Relaxed structures: Ibam SiSe2(100) on P42/mnm SnO2(101)

1 cell of SiSe2(100) on 2 of SnO2(101), with [001] along [10-1]; the film is strained by −1.4% and −2.0% in the plane and +1.6% along its normal. The learned potential PET-MAD placed the film on the substrate, for up to three pairs of terminations. DFT then relaxed up to 6 Å on each side of the interface, with the rest of the substrate held and the rest of the film rigid, and the same atoms of each slab alone.

The interface (56 O, 24 Se, 12 Si and 28 Sn atoms), relaxed in r2SCAN+rVV10:
120
Lattice="0 5.7317 0 -9.5039 0 0 0 0 51.2" pbc="T T F"
O -8.627 0.989 6.774
O -3.876 0.989 6.774
O -8.009 3.851 6.772
O -3.257 3.851 6.772
Sn -7.309 2.227 7.646
Sn -2.557 2.227 7.646
Sn -9.322 5.092 7.646
Sn -4.57 5.092 7.646
O -6.218 0.513 8.344
O -1.466 0.513 8.344
O -5.663 3.379 8.347
O -0.911 3.379 8.347
O -8.049 2.027 9.527
O -3.297 2.027 9.527
O -8.584 4.892 9.528
O -3.832 4.892 9.528
Sn -7.097 0.357 10.253
Sn -2.345 0.357 10.253
Sn -4.784 3.222 10.254
Sn -0.032 3.222 10.254
O -5.679 1.568 11.074
O -0.927 1.568 11.074
O -6.204 4.433 11.072
O -1.452 4.433 11.072
O -8.052 0.232 12.101
O -3.3 0.232 12.101
O -8.58 3.098 12.101
O -3.828 3.098 12.101
Sn -4.752 1.436 12.913
Sn 0 1.436 12.913
Sn -7.128 4.302 12.913
Sn -2.376 4.302 12.913
O -6.204 2.64 13.726
O -1.452 2.64 13.726
O -5.676 5.506 13.726
O -0.923 5.506 13.726
O -8.58 1.306 14.758
O -3.828 1.306 14.758
O -8.052 4.172 14.758
O -3.3 4.172 14.758
Sn -7.128 2.51 15.57
Sn -2.376 2.51 15.57
Sn -4.752 5.376 15.57
Sn 0 5.376 15.57
O -6.204 0.848 16.383
O -1.452 0.848 16.383
O -5.676 3.714 16.383
O -0.923 3.714 16.383
O -8.052 2.38 17.415
O -3.3 2.38 17.415
O -8.58 5.246 17.415
O -3.828 5.246 17.415
Sn -7.128 0.718 18.227
Sn -2.376 0.718 18.227
Sn -4.752 3.584 18.227
Sn 0 3.584 18.227
O -5.676 1.922 19.04
O -0.923 1.922 19.04
O -6.204 4.788 19.04
O -1.452 4.788 19.04
O -8.051 0.586 20.074
O -3.297 0.597 20.069
O -8.581 3.452 20.074
O -3.831 3.463 20.069
Sn -9.469 1.789 20.894
Sn -4.732 1.804 20.877
Sn -7.163 4.655 20.894
Sn -2.396 4.67 20.877
O -5.681 0.128 21.606
O -0.908 0.12 21.639
O -6.22 2.986 21.639
O -1.446 2.993 21.607
O -8.595 1.645 22.82
O -3.846 1.65 22.762
O -8.036 4.51 22.82
O -3.28 4.516 22.763
Sn -6.96 2.8 23.53
Sn -2.225 2.798 23.461
Sn -4.902 5.664 23.46
Sn -0.167 5.666 23.531
O -1.548 1.176 24.34
O -5.579 4.042 24.339
O -6.184 1.169 24.366
O -0.943 4.035 24.367
Se -0.074 0.073 26.571
Se -7.038 2.939 26.571
Si -8.312 1.511 27.815
Si -8.303 4.377 27.815
Se -7.084 0.081 29.092
Se -0.028 2.947 29.092
Se -2.36 0.09 29.568
Se -4.747 2.946 29.57
Si -3.552 1.518 30.881
Si -3.552 4.384 30.865
Se -4.734 0.075 32.182
Se -2.366 2.962 32.178
Se -9.494 0.077 32.617
Se -7.117 2.961 32.613
Si -8.304 1.519 33.912
Si -8.305 4.384 33.932
Se -7.118 0.096 35.23
Se -9.486 2.941 35.235
Se -2.365 0.096 35.666
Se -4.742 2.943 35.67
Si -3.553 1.518 36.984
Si -3.552 4.385 36.965
Se -4.734 0.075 38.287
Se -2.366 2.962 38.283
Se -9.494 0.077 38.723
Se -7.117 2.961 38.718
Si -8.307 1.522 40.011
Si -8.306 4.383 40.027
Se -7.109 0.093 41.313
Se -9.501 2.948 41.32
Se -2.342 0.095 41.862
Se -4.791 2.962 41.874
Si -3.561 1.527 43.139
Si -3.56 4.395 43.138
Se -4.774 0.096 44.419
Se -2.334 2.96 44.403

The strained slab of Ibam SiSe2(100) alone (24 Se and 12 Si atoms), relaxed in r2SCAN+rVV10:
36
Lattice="0 5.7317 0 -9.5039 0 0 0 0 32" pbc="T T F"
Se -0.017 0.094 7.04
Se -7.085 2.96 7.043
Si -8.304 1.527 8.314
Si -8.305 4.393 8.314
Se -7.079 0.093 9.59
Se -0.029 2.959 9.586
Se -2.353 0.091 10.119
Se -4.749 2.947 10.122
Si -3.55 1.518 11.428
Si -3.549 4.384 11.412
Se -4.731 0.075 12.729
Se -2.364 2.961 12.725
Se -9.491 0.076 13.165
Se -7.115 2.961 13.16
Si -8.301 1.519 14.46
Si -8.302 4.383 14.479
Se -7.116 0.095 15.778
Se -9.483 2.941 15.782
Se -2.363 0.095 16.213
Se -4.739 2.942 16.218
Si -3.55 1.517 17.532
Si -3.549 4.385 17.512
Se -4.731 0.075 18.835
Se -2.364 2.961 18.831
Se -9.491 0.076 19.27
Se -7.115 2.961 19.266
Si -8.305 1.521 20.559
Si -8.303 4.382 20.574
Se -7.106 0.092 21.86
Se -9.498 2.948 21.868
Se -2.339 0.094 22.409
Se -4.789 2.961 22.422
Si -3.558 1.527 23.686
Si -3.558 4.394 23.686
Se -4.772 0.095 24.967
Se -2.332 2.96 24.951
